Relaxed point defects in Al2TiO5 (Cmcm)

Each is one defect in a periodic cell, named by the atoms that it adds and removes. Nearby atoms may have rearranged, and its site needn't be the most stable one. Unless it was free, the lattice is the bulk crystal's, which may come from another functional.

One interstitial S atom (Al24O60STi12, charge -1, atomic moments summing to 0.7 μB), loosely relaxed in HSE06:
97
Lattice="3.5921 -9.347 0 8.9803 4.6735 0 3.5921 0 9.6707" pbc="T T T"
Al 1.753 -3.367 0.498
Al 5.434 -3.364 0.479
O 3.597 -2.906 0.549
Al 7.176 1.318 0.538
Al 3.593 -8.048 0.556
O 5.395 -7.575 0.642
Al 8.985 -3.351 0.559
O 7.202 -2.872 0.603
O 10.772 -2.895 0.634
Al 3.592 1.303 0.578
O 5.391 1.759 0.635
O 8.956 1.786 0.616
O 5.671 -5.091 1.041
O 10.459 -0.42 1.038
O 8.974 -5.089 1.12
O 3.597 -0.449 1.137
O 7.184 -0.403 1.124
O 8.971 4.239 1.122
O 7.225 -7.18 2.414
Ti 8.959 -6.398 2.41
Ti 5.3 -6.336 2.421
S 3.598 -4.778 2.411
O 12.574 -2.705 2.413
O 5.405 -2.465 2.413
O 8.941 -2.487 2.412
Ti 3.601 -1.758 2.413
Ti 7.208 -1.704 2.413
Ti 10.871 -1.657 2.404
O 7.181 2.212 2.415
O 10.766 2.208 2.412
Ti 8.971 2.955 2.415
O 8.982 -5.09 3.692
O 12.566 -5.111 3.708
O 3.596 -0.445 3.694
O 7.186 -0.398 3.702
O 5.715 -5.099 3.788
O 10.506 -0.414 3.785
O 5.398 -7.579 4.189
O 7.198 -2.868 4.214
O 10.776 -2.893 4.184
O 5.391 1.758 4.197
O 8.959 1.781 4.216
Al 7.186 -8.044 4.257
Al 5.434 -3.369 4.325
Al 12.575 -3.378 4.27
Al 8.986 -3.348 4.251
O 3.596 -2.908 4.275
Al 7.176 1.317 4.305
Al 10.738 1.311 4.338
Al 5.432 -5.991 5.39
Al 8.98 -5.972 5.358
O 12.585 -1.734 5.441
Al 3.591 -1.314 5.379
Al 7.188 -1.296 5.365
Al 10.755 -1.319 5.39
Al 8.965 3.36 5.381
O 7.216 -6.448 5.537
O 10.758 -6.421 5.501
O 8.965 -1.752 5.526
O 5.397 -1.743 5.495
O 10.766 2.925 5.486
O 8.975 -4.246 5.936
O 5.368 -4.252 5.986
O 12.567 -4.254 5.952
O 3.59 0.417 5.954
O 7.181 0.419 5.973
O 10.804 0.417 5.999
O 5.396 -6.89 7.241
Ti 12.569 -2.951 7.239
Ti 5.386 -2.935 7.248
Ti 8.972 -2.946 7.224
O 10.778 -2.222 7.208
O 8.982 2.456 7.226
Ti 7.194 -7.633 7.251
O 8.985 -6.905 7.291
O 3.585 -2.192 7.255
O 7.176 -2.204 7.266
Ti 7.189 1.714 7.268
Ti 10.775 1.732 7.256
O 7.18 -8.926 8.544
O 5.414 -4.251 8.51
O 8.967 -4.263 8.493
O 12.574 -4.244 8.533
O 10.773 0.432 8.542
O 7.187 0.414 8.559
O 12.559 -1.757 8.941
O 10.805 -6.445 8.977
O 5.372 -1.749 9.016
O 8.998 -1.747 8.99
O 10.761 2.933 9.006
O 7.182 -6.408 9.054
Al 9.013 -5.996 9.107
Al 12.57 -5.97 9.132
Al 7.186 -1.321 9.115
Al 10.785 -1.295 9.126
Al 14.339 -1.312 9.105
Al 12.558 3.366 9.125

One interstitial S atom (Al24O60STi12, charge -2), loosely relaxed in HSE06:
97
Lattice="3.5921 -9.347 0 8.9803 4.6735 0 3.5921 0 9.6707" pbc="T T T"
Al 1.755 -3.384 0.511
Al 5.44 -3.388 0.497
O 3.599 -2.89 0.542
Al 7.175 1.317 0.535
Al 3.592 -8.039 0.574
O 5.396 -7.568 0.63
Al 8.992 -3.349 0.566
O 7.208 -2.857 0.595
O 10.772 -2.883 0.621
Al 3.588 1.298 0.596
O 5.392 1.758 0.629
O 8.951 1.795 0.611
O 5.8 -5.09 1.031
O 10.375 -0.414 1.034
O 8.986 -5.093 1.118
O 3.595 -0.456 1.144
O 7.18 -0.4 1.123
O 8.968 4.237 1.122
O 7.241 -7.207 2.414
Ti 8.949 -6.404 2.411
Ti 5.261 -6.273 2.412
S 3.598 -4.806 2.412
O 12.572 -2.746 2.413
O 5.413 -2.479 2.411
O 8.927 -2.514 2.413
Ti 3.604 -1.79 2.413
Ti 7.222 -1.711 2.412
Ti 10.91 -1.595 2.415
O 7.177 2.208 2.415
O 10.758 2.197 2.411
Ti 8.966 2.951 2.414
O 8.989 -5.094 3.695
O 12.565 -5.113 3.706
O 3.595 -0.451 3.686
O 7.178 -0.396 3.701
O 5.804 -5.094 3.793
O 10.379 -0.412 3.797
Al 7.179 -8.047 4.245
O 5.397 -7.569 4.199
Al 8.988 -3.348 4.244
O 7.198 -2.857 4.221
O 10.775 -2.884 4.198
O 5.391 1.757 4.204
O 8.953 1.794 4.22
Al 5.432 -3.389 4.311
Al 12.575 -3.369 4.251
O 3.595 -2.888 4.282
Al 7.176 1.316 4.307
Al 10.736 1.289 4.319
Al 5.438 -5.99 5.371
Al 8.98 -5.972 5.361
Al 3.591 -1.311 5.371
Al 7.184 -1.297 5.363
Al 10.741 -1.319 5.373
Al 8.966 3.364 5.378
O 10.758 -6.418 5.505
O 8.953 -1.756 5.55
O 5.397 -1.738 5.504
O 12.582 -1.728 5.452
O 10.764 2.926 5.488
O 7.223 -6.449 5.554
O 12.566 -4.252 5.946
O 8.974 -4.246 5.936
O 5.353 -4.252 5.984
O 3.588 0.418 5.95
O 7.184 0.417 5.974
O 10.819 0.416 5.995
O 5.397 -6.894 7.239
Ti 5.385 -2.936 7.249
Ti 8.97 -2.944 7.231
Ti 12.569 -2.94 7.23
O 10.773 -2.226 7.206
Ti 10.778 1.735 7.246
O 8.986 2.452 7.219
Ti 7.192 -7.626 7.257
O 8.992 -6.911 7.292
O 3.584 -2.192 7.257
O 7.171 -2.208 7.274
Ti 7.189 1.714 7.274
O 7.18 -8.924 8.549
O 5.428 -4.251 8.512
O 8.954 -4.266 8.497
O 12.574 -4.24 8.533
O 10.772 0.434 8.539
O 7.188 0.411 8.565
O 12.555 -1.752 8.92
O 10.817 -6.451 8.958
O 7.186 -6.404 9.041
O 5.368 -1.747 9.014
O 9 -1.745 8.985
O 10.76 2.936 9
Al 9.026 -5.995 9.127
Al 12.572 -5.965 9.13
Al 7.186 -1.325 9.123
Al 10.784 -1.295 9.125
Al 14.335 -1.31 9.124
Al 12.559 3.369 9.126

One interstitial Cl atom (Al24ClO60Ti12, charge -1), loosely relaxed in r2SCAN:
97
Lattice="3.5921 -9.347 0 8.9803 4.6735 0 3.5921 0 9.6707" pbc="T T T"
Al 1.757 -3.37 0.51
Al 5.433 -3.375 0.504
Al 8.987 -3.355 0.546
Al 7.176 1.319 0.537
Al 3.592 -8.034 0.572
O 5.396 -7.585 0.627
O 3.596 -2.902 0.551
O 7.206 -2.874 0.608
O 10.77 -2.903 0.621
Al 3.592 1.305 0.56
O 5.389 1.752 0.632
O 8.956 1.787 0.616
O 5.766 -5.105 1.052
O 8.979 -5.09 1.115
O 3.596 -0.436 1.133
O 7.183 -0.402 1.122
O 10.406 -0.427 1.051
O 8.972 4.248 1.125
O 7.206 -7.198 2.413
Ti 8.957 -6.404 2.411
Ti 5.36 -6.323 2.414
Cl 3.596 -4.79 2.413
O 12.574 -2.673 2.413
O 5.4 -2.501 2.409
O 8.963 -2.512 2.412
Ti 3.603 -1.751 2.414
Ti 7.211 -1.721 2.412
Ti 10.81 -1.645 2.414
O 7.177 2.193 2.415
O 10.775 2.175 2.412
Ti 8.972 2.942 2.414
O 8.981 -5.091 3.7
O 12.569 -5.101 3.704
O 3.597 -0.432 3.697
O 7.179 -0.4 3.7
O 5.768 -5.104 3.776
O 10.409 -0.426 3.776
O 5.399 -7.586 4.202
O 7.2 -2.875 4.21
O 10.773 -2.903 4.2
O 5.389 1.752 4.199
O 8.959 1.787 4.213
Al 7.184 -8.04 4.273
Al 5.429 -3.374 4.316
Al 8.986 -3.355 4.27
Al 12.574 -3.361 4.253
O 3.595 -2.9 4.274
Al 7.178 1.319 4.296
Al 10.738 1.303 4.318
Al 5.432 -5.994 5.384
Al 8.981 -5.98 5.368
O 12.581 -1.719 5.424
Al 3.593 -1.319 5.38
Al 7.187 -1.301 5.366
Al 10.744 -1.322 5.384
Al 8.969 3.366 5.373
O 7.216 -6.45 5.531
O 10.763 -6.416 5.491
O 8.958 -1.762 5.53
O 5.4 -1.739 5.492
O 10.766 2.934 5.481
O 8.975 -4.257 5.948
O 12.567 -4.249 5.943
O 5.358 -4.256 5.976
O 3.593 0.413 5.96
O 7.188 0.417 5.963
O 10.814 0.415 5.98
O 5.395 -6.866 7.241
Ti 8.969 -2.939 7.238
Ti 12.566 -2.938 7.232
O 10.774 -2.199 7.208
Ti 10.776 1.742 7.247
O 8.984 2.479 7.229
Ti 7.194 -7.621 7.257
O 8.987 -6.88 7.286
Ti 5.385 -2.928 7.251
O 3.585 -2.174 7.251
O 7.173 -2.189 7.271
Ti 7.193 1.723 7.261
O 5.423 -4.256 8.522
O 8.958 -4.268 8.516
O 12.57 -4.25 8.528
O 10.776 0.429 8.539
O 7.178 -8.922 8.552
O 7.189 0.405 8.55
O 12.555 -1.759 8.948
O 10.809 -6.452 8.978
O 5.37 -1.74 9.019
O 8.998 -1.744 9
O 10.765 2.937 9.013
O 7.184 -6.394 9.07
Al 9.021 -6 9.115
Al 12.573 -5.975 9.123
Al 7.185 -1.328 9.117
Al 10.783 -1.297 9.124
Al 14.335 -1.317 9.11
Al 12.56 3.371 9.128

One interstitial Cl atom (Al24ClO60Ti12, charge +1), loosely relaxed in r2SCAN:
97
Lattice="3.5921 -9.347 0 8.9803 4.6735 0 3.5921 0 9.6707" pbc="T T T"
Al 3.548 -7.894 0.469
O 5.39 -7.436 0.531
Al 1.801 -3.397 0.533
Al 8.969 -3.356 0.527
Al 5.388 -3.32 0.529
Al 3.623 1.404 0.506
O 7.182 -2.903 0.637
O 10.749 -2.898 0.601
Al 7.201 1.331 0.553
O 5.411 1.773 0.621
O 3.565 -2.862 0.658
O 9.021 1.84 0.677
O 8.992 -5.083 1.127
O 5.363 -5.029 1.127
O 7.22 -0.4 1.142
O 10.756 -0.433 1.122
O 3.658 -0.38 1.178
O 8.791 4.341 1.181
Cl 1.624 -0.323 1.482
O 7.177 -7.146 2.367
Ti 5.386 -6.361 2.387
Ti 8.982 -6.398 2.411
O 5.396 -2.495 2.422
O 8.982 -2.492 2.417
O 12.581 -2.477 2.36
Ti 7.199 -1.725 2.42
Ti 10.777 -1.743 2.414
O 7.186 2.158 2.427
Ti 3.603 -1.869 2.508
Ti 9.015 2.773 2.543
O 10.809 1.916 2.553
O 12.562 -5.169 3.731
O 5.402 -5.099 3.709
O 8.971 -5.107 3.706
O 3.585 -0.477 3.718
O 10.796 -0.482 3.732
O 7.169 -0.43 3.719
O 5.384 -7.62 4.16
O 3.635 -2.968 4.226
O 10.791 -2.975 4.175
O 7.198 -2.932 4.193
O 5.362 1.731 4.181
O 8.96 1.681 4.209
Al 7.168 -8.071 4.282
Al 5.432 -3.389 4.326
Al 8.991 -3.377 4.282
Al 12.579 -3.408 4.29
Al 10.798 1.234 4.323
Al 7.139 1.285 4.316
Al 5.384 -6.011 5.365
Al 8.968 -5.997 5.371
Al 10.79 -1.362 5.382
Al 3.593 -1.335 5.404
Al 7.197 -1.326 5.379
Al 8.979 3.335 5.418
O 10.767 -6.454 5.47
O 7.176 -6.45 5.469
O 5.399 -1.769 5.486
O 8.992 -1.768 5.457
O 12.579 -1.785 5.464
O 10.776 2.866 5.459
O 5.412 -4.287 5.975
O 8.982 -4.269 5.959
O 12.583 -4.282 5.963
O 3.576 0.399 5.967
O 7.17 0.4 5.985
O 10.787 0.371 5.982
Ti 7.179 -7.605 7.226
O 5.381 -6.878 7.237
O 8.974 -6.844 7.241
Ti 12.569 -2.952 7.241
Ti 5.403 -2.944 7.236
Ti 8.989 -2.944 7.224
O 3.583 -2.192 7.234
O 7.204 -2.184 7.242
O 10.773 -2.198 7.234
Ti 7.172 1.738 7.248
Ti 10.774 1.702 7.245
O 8.987 2.467 7.235
O 12.585 -4.251 8.535
O 5.359 -4.248 8.544
O 8.969 -4.218 8.54
O 7.221 -8.905 8.561
O 7.169 0.44 8.568
O 10.803 0.43 8.563
O 5.392 -1.759 8.928
O 7.153 -6.37 8.979
O 10.804 -6.379 8.989
O 8.982 -1.723 9.038
O 12.554 -1.747 9
O 10.792 2.933 9.018
Al 12.564 3.366 9.039
Al 12.596 -5.966 9.119
Al 8.98 -5.93 9.094
Al 7.195 -1.299 9.087
Al 10.779 -1.298 9.136
Al 14.33 -1.299 9.101

One interstitial Cl atom (Al24ClO60Ti12, charge +3), loosely relaxed in r2SCAN:
97
Lattice="3.5921 -9.347 0 8.9803 4.6735 0 3.5921 0 9.6707" pbc="T T T"
Al 3.594 -7.871 0.455
O 5.386 -7.461 0.515
Al 8.985 -3.358 0.529
Al 5.404 -3.306 0.498
Al 7.165 1.328 0.522
Al 3.587 1.489 0.455
Al 1.791 -3.373 0.556
O 7.188 -2.897 0.619
O 10.791 -2.942 0.642
O 5.375 1.747 0.621
O 3.577 -2.775 0.662
O 8.985 1.885 0.667
O 8.981 -5.091 1.117
O 5.342 -5.02 1.106
O 7.225 -0.394 1.128
O 10.776 -0.43 1.112
O 9.47 4.414 1.247
O 3.111 -0.25 1.254
Cl 1.796 -0.045 2.16
O 7.153 -7.115 2.354
Ti 8.943 -6.388 2.406
Ti 5.38 -6.315 2.387
O 5.411 -2.494 2.399
O 8.987 -2.49 2.399
O 12.603 -2.463 2.373
Ti 10.787 -1.75 2.401
Ti 7.225 -1.716 2.4
O 7.152 2.162 2.394
Ti 3.638 -1.973 2.545
O 10.774 1.958 2.461
Ti 8.926 2.69 2.552
O 12.512 -5.169 3.681
O 5.419 -5.102 3.724
O 8.968 -5.114 3.704
O 3.645 -0.484 3.692
O 10.787 -0.472 3.709
O 7.158 -0.439 3.717
O 5.393 -7.634 4.21
O 3.626 -3.016 4.158
O 10.789 -2.96 4.163
O 7.209 -2.938 4.188
O 8.935 1.646 4.16
O 5.355 1.732 4.184
Al 7.186 -8.058 4.34
Al 5.463 -3.407 4.34
Al 8.999 -3.383 4.27
Al 12.561 -3.38 4.32
Al 10.771 1.226 4.298
Al 7.1 1.249 4.35
Al 5.384 -6.039 5.385
Al 8.976 -6.002 5.374
Al 7.19 -1.352 5.36
Al 10.783 -1.358 5.363
Al 3.589 -1.332 5.412
O 10.77 2.858 5.389
Al 8.972 3.353 5.427
O 7.186 -6.463 5.497
O 10.775 -6.488 5.47
O 5.378 -1.807 5.459
O 8.99 -1.774 5.459
O 12.571 -1.785 5.464
O 5.403 -4.31 5.98
O 9.012 -4.277 5.952
O 12.568 -4.28 5.953
O 3.588 0.379 5.985
O 7.148 0.364 6.006
O 10.771 0.373 5.957
Ti 7.171 -7.623 7.246
O 5.385 -6.878 7.234
Ti 5.39 -2.984 7.221
Ti 9.017 -2.952 7.198
Ti 12.573 -2.951 7.25
O 3.57 -2.209 7.207
O 7.189 -2.213 7.219
O 10.783 -2.192 7.25
Ti 7.174 1.713 7.246
Ti 10.749 1.673 7.226
O 8.987 2.462 7.214
O 8.978 -6.876 7.251
O 8.953 -4.21 8.526
O 12.598 -4.249 8.53
O 10.803 0.423 8.542
O 7.142 -8.938 8.61
O 5.359 -4.23 8.559
O 7.216 0.418 8.614
O 5.383 -1.738 8.945
Al 7.172 -1.356 8.914
Al 12.58 3.312 8.922
O 7.153 -6.379 8.963
O 10.801 -6.367 8.962
O 12.577 -1.756 9.012
O 8.967 -1.706 9.031
O 10.79 2.931 9.027
Al 12.601 -5.956 9.105
Al 8.971 -5.922 9.068
Al 10.787 -1.308 9.123
Al 14.338 -1.292 9.104

One interstitial Cl atom (Al24ClO60Ti12, atomic moments summing to 0.9 μB), loosely relaxed in r2SCAN:
97
Lattice="3.5921 -9.347 0 8.9803 4.6735 0 3.5921 0 9.6707" pbc="T T T"
Al 3.543 -7.982 0.509
O 5.395 -7.479 0.541
Al 1.798 -3.385 0.55
Al 8.967 -3.355 0.529
Al 5.387 -3.339 0.537
Al 3.645 1.349 0.516
Al 7.197 1.322 0.541
O 3.573 -2.875 0.643
O 7.183 -2.909 0.629
O 10.74 -2.883 0.601
O 5.422 1.808 0.601
O 9.002 1.804 0.655
O 5.371 -5.055 1.129
O 8.978 -5.075 1.123
O 12.164 -5.069 1.111
O 3.995 -0.399 1.115
O 7.209 -0.408 1.127
O 10.761 -0.43 1.123
Cl 1.743 -0.292 1.791
O 7.187 -7.162 2.374
Ti 5.389 -6.392 2.388
Ti 8.991 -6.397 2.404
O 5.396 -2.512 2.411
O 8.974 -2.488 2.418
O 12.574 -2.498 2.372
Ti 7.175 -1.728 2.414
Ti 10.771 -1.745 2.409
O 7.174 2.151 2.42
Ti 3.581 -1.782 2.456
O 10.787 1.919 2.518
Ti 9.005 2.857 2.491
O 5.396 -5.109 3.703
O 8.971 -5.099 3.7
O 12.464 -5.145 3.75
O 3.675 -0.453 3.739
O 10.788 -0.475 3.722
O 7.166 -0.429 3.711
O 5.385 -7.624 4.172
O 10.779 -2.955 4.186
O 3.622 -2.943 4.206
O 7.187 -2.932 4.191
O 5.373 1.748 4.192
O 8.959 1.713 4.204
Al 7.181 -8.059 4.298
Al 5.409 -3.382 4.301
Al 8.98 -3.371 4.283
Al 12.567 -3.399 4.298
Al 7.156 1.294 4.299
Al 10.788 1.254 4.293
Al 5.384 -5.999 5.367
Al 8.968 -5.994 5.366
Al 3.603 -1.333 5.397
Al 7.189 -1.322 5.377
Al 10.781 -1.35 5.378
Al 8.968 3.332 5.406
O 7.174 -6.443 5.466
O 10.758 -6.445 5.486
O 5.402 -1.765 5.494
O 8.981 -1.764 5.461
O 12.579 -1.777 5.459
O 10.777 2.891 5.451
O 5.399 -4.272 5.968
O 8.972 -4.27 5.955
O 12.593 -4.279 5.971
O 3.569 0.404 5.977
O 7.177 0.405 5.972
O 10.785 0.386 5.963
Ti 7.18 -7.61 7.246
O 5.382 -6.867 7.239
O 8.968 -6.851 7.242
Ti 8.982 -2.95 7.234
Ti 12.573 -2.947 7.239
O 3.592 -2.196 7.229
O 7.196 -2.189 7.246
O 10.777 -2.205 7.214
Ti 7.168 1.736 7.247
Ti 10.778 1.716 7.236
O 8.98 2.464 7.219
Ti 5.397 -2.937 7.251
O 5.373 -4.246 8.548
O 8.969 -4.242 8.54
O 12.583 -4.248 8.535
O 10.787 0.423 8.544
O 7.239 -8.917 8.555
O 7.14 0.429 8.554
O 7.157 -6.396 8.996
O 10.798 -6.392 8.984
O 9.001 -1.76 8.991
O 5.391 -1.738 8.995
O 12.555 -1.74 8.994
O 10.78 2.921 8.97
Al 8.976 -5.96 9.107
Al 12.588 -5.968 9.116
Al 7.219 -1.299 9.122
Al 10.779 -1.301 9.127
Al 14.344 -1.302 9.111
Al 12.553 3.372 9.109

One interstitial Cl atom (Al24ClO60Ti12, charge +2, atomic moments summing to 0.9 μB), loosely relaxed in r2SCAN:
97
Lattice="3.5921 -9.347 0 8.9803 4.6735 0 3.5921 0 9.6707" pbc="T T T"
Al 3.596 -8.078 0.548
Al 8.941 -3.377 0.505
Al 1.766 -3.328 0.489
Al 5.375 -3.255 0.502
Al 3.61 1.343 0.517
Al 7.182 1.318 0.522
O 3.568 -2.86 0.573
O 7.17 -2.923 0.639
O 5.391 1.765 0.627
O 8.972 1.751 0.619
O 5.388 -7.524 0.674
O 10.762 -2.947 0.668
O 8.978 -5.083 1.123
O 3.567 -0.377 1.119
O 7.185 -0.41 1.114
O 10.606 -0.443 1.088
O 9 4.223 1.111
O 5.152 -4.988 1.245
O 7.198 -7.16 2.407
Ti 9.01 -6.383 2.416
Cl 3.634 -4.821 2.356
O 12.571 -2.774 2.429
O 8.971 -2.493 2.421
O 5.373 -2.439 2.395
Ti 10.758 -1.93 2.365
Ti 3.585 -1.662 2.412
Ti 7.165 -1.698 2.414
O 7.186 2.193 2.409
O 10.795 2.199 2.418
Ti 8.985 2.927 2.41
Ti 5.408 -6.619 2.498
O 11.005 -0.365 3.586
O 5.565 -5.124 3.74
O 8.994 -5.074 3.71
O 12.551 -5.136 3.717
O 3.604 -0.397 3.721
O 7.181 -0.405 3.702
O 5.408 -7.638 4.166
O 3.621 -2.886 4.238
O 7.187 -2.899 4.197
O 10.765 -2.883 4.17
O 8.989 1.72 4.183
O 5.4 1.766 4.192
Al 7.234 -8.044 4.339
Al 8.958 -3.353 4.313
Al 12.562 -3.419 4.288
Al 5.419 -3.33 4.337
Al 7.192 1.319 4.29
Al 10.79 1.369 4.306
Al 5.41 -5.969 5.446
Al 8.988 -5.976 5.367
O 12.606 -1.772 5.435
Al 3.599 -1.317 5.396
Al 7.204 -1.292 5.38
Al 10.817 -1.321 5.41
Al 8.973 3.34 5.383
O 7.19 -6.439 5.479
O 10.774 -6.426 5.48
O 5.409 -1.729 5.501
O 9.006 -1.734 5.452
O 10.769 2.927 5.475
O 10.767 0.41 5.91
O 8.977 -4.252 5.978
O 12.561 -4.269 5.954
O 5.383 -4.242 5.97
O 3.597 0.412 5.984
O 7.19 0.43 5.963
O 5.387 -6.849 7.25
Ti 12.57 -2.968 7.24
Ti 5.393 -2.902 7.246
O 3.581 -2.189 7.234
O 7.207 -2.17 7.244
O 10.79 -2.188 7.224
Ti 7.179 1.737 7.238
Ti 10.77 1.723 7.239
Ti 7.185 -7.629 7.263
O 8.963 -6.845 7.277
Ti 8.984 -2.938 7.253
O 8.969 2.479 7.257
O 12.574 -4.265 8.526
O 5.407 -4.24 8.526
O 7.161 0.445 8.538
O 10.792 0.415 8.515
O 7.181 -8.925 8.552
O 8.993 -4.244 8.586
O 12.57 -1.771 9.022
O 5.37 -1.728 8.983
O 8.989 -1.717 9.01
O 10.769 2.919 9.006
O 7.155 -6.427 9.064
O 10.751 -6.388 9.061
Al 8.944 -5.986 9.065
Al 12.568 -5.992 9.121
Al 7.17 -1.282 9.104
Al 10.786 -1.296 9.118
Al 14.347 -1.295 9.059
Al 12.555 3.354 9.108

One interstitial Cl atom (Al24ClO60Ti12, charge +3), relaxed in HSE06:
97
Lattice="3.5921 -9.347 0 8.9803 4.6735 0 3.5921 0 9.6707" pbc="T T T"
Al 3.59 -7.869 0.45
Al 3.589 1.49 0.447
O 5.386 -7.457 0.511
Al 8.986 -3.357 0.526
Al 5.403 -3.305 0.495
Al 7.166 1.331 0.519
Al 1.791 -3.358 0.561
O 7.19 -2.892 0.624
O 10.789 -2.933 0.649
O 5.376 1.752 0.624
O 3.579 -2.754 0.674
O 8.984 1.909 0.678
O 8.982 -5.09 1.118
O 5.338 -5.019 1.109
O 7.222 -0.392 1.13
O 10.776 -0.418 1.119
O 3.077 -0.235 1.273
O 9.505 4.429 1.265
Cl 1.797 0.005 2.154
O 7.153 -7.092 2.343
O 3.622 -7.115 2.367
Ti 8.941 -6.375 2.403
Ti 5.379 -6.305 2.383
O 5.412 -2.47 2.398
O 8.987 -2.466 2.399
Ti 7.227 -1.704 2.398
Ti 10.786 -1.733 2.401
O 7.151 2.188 2.393
O 10.774 2.009 2.468
Ti 3.647 -1.959 2.559
Ti 8.918 2.706 2.566
O 12.508 -5.172 3.685
O 5.42 -5.106 3.722
O 8.97 -5.115 3.702
O 3.646 -0.489 3.698
O 10.787 -0.465 3.706
O 7.159 -0.441 3.716
O 3.631 -3.013 4.146
O 8.93 1.651 4.146
O 5.394 -7.634 4.208
O 10.789 -2.953 4.153
O 7.21 -2.938 4.181
O 5.352 1.731 4.176
Al 5.467 -3.414 4.347
Al 9 -3.385 4.272
Al 12.559 -3.385 4.329
Al 10.771 1.232 4.293
Al 7.185 -8.066 4.352
Al 7.097 1.243 4.353
Al 5.384 -6.045 5.382
Al 8.976 -6.006 5.369
Al 7.193 -1.358 5.356
Al 10.783 -1.358 5.358
Al 3.589 -1.335 5.412
O 10.77 2.85 5.395
Al 8.971 3.351 5.428
O 7.187 -6.471 5.506
O 10.774 -6.5 5.475
O 5.379 -1.816 5.464
O 8.992 -1.783 5.463
O 12.57 -1.792 5.469
O 5.401 -4.317 5.985
O 9.012 -4.283 5.953
O 12.567 -4.284 5.958
O 3.583 0.374 5.993
O 7.149 0.358 6.008
O 10.768 0.373 5.954
Ti 7.168 -7.635 7.249
O 5.385 -6.903 7.233
Ti 5.393 -3.001 7.223
Ti 9.023 -2.971 7.197
O 3.57 -2.236 7.206
O 7.193 -2.242 7.218
O 10.785 -2.218 7.246
Ti 7.173 1.695 7.245
Ti 10.745 1.656 7.225
O 8.985 2.433 7.209
O 8.977 -6.907 7.252
Ti 12.574 -2.964 7.252
O 12.596 -4.25 8.529
O 8.957 -4.215 8.526
O 10.801 0.42 8.541
O 7.138 -8.939 8.61
O 5.359 -4.226 8.566
O 7.222 0.413 8.613
O 5.385 -1.741 8.925
Al 7.174 -1.363 8.904
Al 12.581 3.308 8.91
O 7.151 -6.384 8.955
O 10.802 -6.375 8.952
O 12.577 -1.76 9.005
O 8.97 -1.717 9.019
O 10.789 2.924 9.012
Al 12.602 -5.956 9.107
Al 8.972 -5.924 9.066
Al 10.786 -1.31 9.126
Al 14.336 -1.286 9.111

One interstitial Cl atom (Al24ClO60Ti12, charge +2, atomic moments summing to 0.9 μB), loosely relaxed in HSE06:
97
Lattice="3.5921 -9.347 0 8.9803 4.6735 0 3.5921 0 9.6707" pbc="T T T"
Al 8.97 -3.355 0.521
Al 1.769 -3.276 0.467
Al 5.394 -3.173 0.453
O 3.576 -2.801 0.512
Al 7.184 1.328 0.52
Al 3.601 1.369 0.519
Al 3.596 -8.043 0.587
O 7.187 -2.905 0.632
O 5.392 1.781 0.627
O 8.974 1.776 0.632
O 5.38 -7.437 0.699
O 10.783 -2.879 0.694
O 8.991 -5.074 1.134
O 3.54 -0.353 1.122
O 7.2 -0.401 1.12
O 10.674 -0.383 1.116
O 9.009 4.247 1.135
O 5.074 -4.881 1.284
Cl 3.69 -4.748 2.103
O 5.368 -2.383 2.332
O 7.21 -7.138 2.405
Ti 9.013 -6.37 2.412
O 8.965 -2.48 2.425
Ti 7.164 -1.686 2.409
Ti 3.586 -1.639 2.397
O 7.186 2.22 2.412
O 10.803 2.219 2.4
Ti 8.992 2.937 2.415
O 12.568 -2.715 2.49
Ti 10.747 -1.9 2.48
Ti 5.43 -6.618 2.593
O 5.531 -5.179 3.749
O 8.97 -5.094 3.718
O 12.559 -5.143 3.722
O 10.818 -0.458 3.659
O 3.629 -0.421 3.729
O 7.178 -0.418 3.705
O 5.43 -7.7 4.156
O 10.741 -2.952 4.184
O 3.62 -2.931 4.207
O 7.157 -2.916 4.174
O 8.99 1.72 4.17
O 5.409 1.755 4.2
Al 8.925 -3.382 4.325
Al 12.553 -3.434 4.301
Al 7.2 1.307 4.287
Al 10.784 1.3 4.296
Al 7.258 -8.077 4.369
Al 5.404 -3.39 4.353
Al 8.985 -6 5.365
O 12.601 -1.808 5.424
Al 3.595 -1.354 5.388
Al 7.187 -1.309 5.372
Al 10.793 -1.326 5.384
Al 8.986 3.325 5.373
O 7.185 -6.48 5.496
O 10.779 -6.437 5.488
Al 5.407 -5.979 5.46
O 5.401 -1.764 5.504
O 8.981 -1.78 5.472
O 10.776 2.894 5.465
O 10.781 0.396 5.943
O 5.382 -4.26 5.987
O 8.946 -4.279 5.995
O 12.577 -4.288 5.968
O 3.6 0.379 6.006
O 7.201 0.414 5.965
O 5.384 -6.878 7.246
Ti 12.567 -2.987 7.238
Ti 5.384 -2.914 7.248
Ti 8.981 -2.948 7.238
O 3.581 -2.214 7.224
O 10.793 -2.227 7.211
Ti 7.206 1.72 7.221
Ti 10.782 1.71 7.234
Ti 7.175 -7.653 7.262
O 8.973 -6.886 7.267
O 7.197 -2.195 7.254
O 8.983 2.451 7.251
O 12.592 -4.251 8.539
O 5.387 -4.229 8.532
O 10.809 0.43 8.525
O 7.153 0.464 8.54
O 7.171 -8.898 8.58
O 9.016 -4.238 8.597
O 7.171 -6.396 9.026
O 10.764 -6.385 9.034
Al 8.963 -6.009 8.964
O 12.587 -1.758 9.021
O 5.353 -1.711 8.964
O 9.009 -1.688 8.969
O 10.775 2.927 9.003
Al 12.579 -5.981 9.125
Al 7.163 -1.257 9.083
Al 10.812 -1.277 9.116
Al 14.364 -1.289 9.071
Al 12.546 3.384 9.13
